Relaxed point defects in In3GaSe3 (Pnnm)

Each is one defect in a periodic cell, named by the atoms that it adds and removes. Nearby atoms may have rearranged, and its site needn't be the most stable one. Unless it was free, the lattice is the bulk crystal's, which may come from another functional.

Se in place of one Ga atom (Ga11In36Se37, charge -1), relaxed in r2SCAN+rVV10:
84
Lattice="0 0 -11.9331 0 -12.2291 0 -15.2217 0 0" pbc="T T T"
Se -13.813 -10.397 -11.927
Ga -14.642 -8.008 -11.929
In -8.75 -7.348 -11.926
In -2.527 -5.77 -11.87
Se -0.084 -4.7 -11.878
In -4.916 -11.919 -9.955
In -11.978 -10.288 -9.955
Ga -7.001 -10.35 -9.987
Se -6.084 -8.014 -9.998
Se -4.025 -4.409 -10.001
Se -9.139 -4.188 -10
In -3.201 -1.897 -10.028
Ga -8.236 -1.849 -9.984
In -10.362 -0.332 -9.969
In -1.123 -10.994 -9.917
Se -0.874 -7.97 -9.903
Se -11.099 -7.798 -9.945
In -14.232 -1.423 -9.94
Se -14.335 -4.372 -9.57
In -6.551 -4.854 -8.06
Se -8.518 -10.338 -7.999
In -8.767 -7.398 -8
Se -6.708 -1.854 -8.022
Se -3.531 -10.547 -7.945
Se -13.704 -10.345 -7.915
In -4.386 -8.069 -7.942
Ga -14.595 -8.008 -7.919
In -12.521 -6.418 -7.931
In -2.817 -5.768 -7.879
In -10.839 -4.172 -7.931
Se -1.573 -1.892 -7.899
Se -11.706 -1.679 -7.938
Ga -0.735 -4.232 -7.808
In -4.965 -11.859 -5.966
In -1.165 -10.977 -5.966
In -11.84 -10.254 -5.969
Ga -7.082 -10.348 -5.97
Se -6.212 -7.99 -5.965
Se -0.896 -8.014 -5.961
Se -10.974 -7.788 -5.966
Se -14.337 -4.218 -6.018
Se -8.962 -4.196 -5.983
In -3.443 -1.956 -5.963
Ga -8.141 -1.829 -5.981
In -14.076 -1.232 -5.965
In -10.275 -0.332 -5.991
Se -4.338 -4.429 -5.94
Ga -0.647 -4.24 -4.138
Se -1.547 -1.909 -4.056
Se -3.538 -10.54 -4.004
Se -13.694 -10.34 -4.011
In -4.368 -8.051 -3.994
Ga -14.593 -8.007 -4.005
In -12.549 -6.38 -3.986
In -2.743 -5.773 -4.022
In -10.844 -4.162 -4.038
Se -11.689 -1.661 -4.017
Se -8.52 -10.343 -3.933
In -8.747 -7.392 -3.927
Se -6.715 -1.85 -3.933
In -6.523 -4.838 -3.846
Se -14.224 -4.352 -2.423
In -4.91 -11.925 -1.989
In -1.108 -11.008 -2.043
Ga -6.995 -10.351 -1.959
In -11.977 -10.277 -1.965
Se -0.873 -7.974 -2.015
Se -11.104 -7.784 -2.004
Se -9.151 -4.188 -1.959
Ga -8.243 -1.851 -1.966
In -14.194 -1.454 -2.024
In -10.358 -0.32 -1.988
Se -6.084 -8.007 -1.943
Se -3.95 -4.429 -1.9
In -3.184 -1.905 -1.931
Se -3.407 -10.558 -0.013
Se -8.526 -10.325 -0.004
In -4.194 -8.072 -0.004
In -12.554 -6.484 -0.008
In -6.412 -4.853 -0.023
In -11.011 -4.143 -0.01
Se -6.716 -1.877 -0.015
Se -11.866 -1.669 0.001
Se -1.426 -1.474 -0.007

Se in place of one Ga atom (Ga11In36Se37, charge -3), loosely relaxed in r2SCAN+rVV10:
84
Lattice="0 0 -11.9331 0 -12.2291 0 -15.2217 0 0" pbc="T T T"
Se -3.464 -10.574 -11.93
Se -8.52 -10.378 -11.928
Se -13.777 -10.189 -11.919
In -8.829 -7.423 -11.897
In -12.577 -6.458 -11.873
Ga -15.116 -7.016 -11.847
Se -1.055 -4.937 -11.495
In -0.92 -11.134 -9.997
In -12.033 -10.311 -9.983
In -3.225 -1.95 -10.033
In -14.013 -1.451 -10.033
In -4.867 -11.916 -9.897
Ga -7.017 -10.415 -9.928
Se -6.21 -8.056 -9.92
Se -11.127 -7.805 -9.919
Se -4.37 -4.348 -9.945
Se -9.067 -4.169 -9.946
Ga -8.193 -1.821 -9.945
In -10.301 -0.28 -9.94
Se -0.905 -8.124 -9.81
Se -13.777 -4.211 -9.629
In -2.472 -5.837 -8.457
Ga -0.404 -4.263 -8.058
Se -3.461 -10.538 -7.952
In -4.276 -8 -7.992
Se -1.434 -1.965 -8.016
Se -6.674 -1.842 -7.979
Se -13.695 -10.359 -7.871
Se -8.522 -10.383 -7.942
Ga -14.601 -8.023 -7.894
In -8.801 -7.39 -7.913
In -12.521 -6.428 -7.871
In -6.506 -4.845 -7.911
In -10.899 -4.167 -7.949
Se -11.654 -1.631 -7.911
Se -4.046 -4.506 -6.088
In -4.826 -11.905 -5.974
In -1.125 -10.978 -5.953
Ga -6.982 -10.412 -5.984
Se -6.121 -8.049 -6.005
Se -14.331 -4.276 -5.96
Se -9 -4.136 -5.994
In -3.259 -2.022 -6.007
Ga -8.134 -1.799 -5.969
In -14.073 -1.297 -5.976
In -10.262 -0.311 -5.956
In -11.86 -10.272 -5.908
Se -0.895 -8.012 -5.918
Se -11.025 -7.815 -5.91
In -6.487 -4.888 -4.161
In -10.848 -4.157 -4.055
Se -3.484 -10.535 -3.981
Se -8.507 -10.375 -3.995
Se -13.737 -10.32 -3.968
In -4.344 -8.039 -3.981
In -8.805 -7.387 -3.961
In -2.684 -5.763 -4.005
Se -6.641 -1.868 -3.996
Se -1.44 -1.941 -4.005
Se -11.701 -1.654 -4.001
Ga -14.643 -7.982 -3.914
In -12.637 -6.29 -3.856
Ga -0.516 -4.287 -3.945
Se -14.054 -4.35 -2.235
Se -4.279 -4.299 -2.132
In -4.886 -11.908 -2
Ga -7.034 -10.416 -2.008
Se -6.226 -8.061 -2.034
Se -0.969 -7.945 -1.977
Se -11.141 -7.779 -1.956
Se -9.048 -4.165 -2.037
In -3.184 -1.887 -1.969
Ga -8.182 -1.82 -2.038
In -10.298 -0.278 -2.042
In -0.959 -10.991 -1.892
In -12.013 -10.298 -1.907
In -14.076 -1.527 -1.936
In -3.299 -5.762 -0.144
In -6.696 -4.845 -0.056
In -4.497 -8.208 -0.013
In -10.88 -4.204 -0.041
Se -6.721 -1.865 -0.023
Se -11.659 -1.678 -0.023
Se -1.466 -1.588 -0.024

Se in place of one Ga atom (Ga11In36Se37, charge -2, atomic moments summing to 0.7 μB), relaxed in r2SCAN+rVV10:
84
Lattice="0 0 -11.9331 0 -12.2291 0 -15.2217 0 0" pbc="T T T"
Se -3.44 -10.564 -11.926
Se -13.767 -10.259 -11.913
In -8.805 -7.422 -11.927
Ga -15.099 -6.982 -11.875
In -12.554 -6.467 -11.889
Se -1.037 -4.891 -11.515
In -0.883 -11.079 -10.013
In -11.997 -10.281 -9.975
Se -9.088 -4.165 -9.957
In -3.208 -1.962 -10.028
Ga -8.195 -1.827 -9.951
In -14.053 -1.458 -9.995
In -4.866 -11.934 -9.918
Ga -7.009 -10.417 -9.932
Se -6.209 -8.056 -9.917
Se -11.097 -7.784 -9.927
Se -4.346 -4.362 -9.927
In -10.295 -0.272 -9.939
Se -0.922 -8.108 -9.849
Se -13.8 -4.197 -9.636
In -2.531 -5.833 -8.327
Se -3.434 -10.569 -7.975
In -4.283 -8.041 -7.987
Ga -0.419 -4.277 -8.049
Se -1.434 -1.974 -8.006
Se -6.683 -1.838 -7.976
Se -8.508 -10.406 -7.938
Se -13.704 -10.325 -7.896
Ga -14.611 -7.995 -7.919
In -8.784 -7.417 -7.897
In -12.521 -6.405 -7.897
In -6.533 -4.84 -7.938
In -10.898 -4.146 -7.947
Se -11.68 -1.611 -7.924
Se -4.091 -4.518 -6.074
In -4.812 -11.913 -5.971
In -1.097 -10.982 -5.968
Ga -6.973 -10.418 -5.973
Se -6.108 -8.064 -5.991
Se -14.32 -4.286 -5.971
Se -9.008 -4.139 -5.991
In -3.268 -2.041 -6.008
Ga -8.152 -1.804 -5.968
In -14.078 -1.304 -5.971
In -10.284 -0.307 -5.954
In -11.884 -10.262 -5.911
Se -0.895 -8.005 -5.938
Se -11.043 -7.803 -5.921
In -6.511 -4.881 -4.131
Se -3.429 -10.565 -3.97
Se -8.499 -10.386 -3.993
Se -13.763 -10.324 -3.968
In -4.315 -8.072 -3.975
In -8.8 -7.391 -3.966
In -2.696 -5.774 -4.002
Ga -0.531 -4.298 -3.978
In -10.846 -4.152 -4.038
Se -6.662 -1.861 -3.987
Se -1.433 -1.946 -4.014
Se -11.721 -1.652 -3.978
Ga -14.641 -7.98 -3.937
In -12.619 -6.303 -3.884
Se -14.082 -4.398 -2.244
Se -4.272 -4.297 -2.129
In -4.869 -11.906 -1.992
Ga -7.023 -10.415 -2.007
Se -6.203 -8.063 -2.036
Se -0.965 -7.948 -1.987
Se -11.146 -7.782 -1.962
Se -9.066 -4.161 -2.011
In -3.169 -1.891 -1.978
Ga -8.187 -1.825 -2.019
In -14.103 -1.596 -1.957
In -10.301 -0.276 -2.026
In -12.013 -10.294 -1.925
In -0.915 -10.95 -1.849
In -3.293 -5.75 -0.137
In -6.697 -4.842 -0.051
Se -8.51 -10.383 0
In -4.487 -8.199 -0.005
In -10.923 -4.171 -0.033
Se -6.711 -1.862 -0.017
Se -11.731 -1.644 -0.009
Se -1.423 -1.543 -0.023
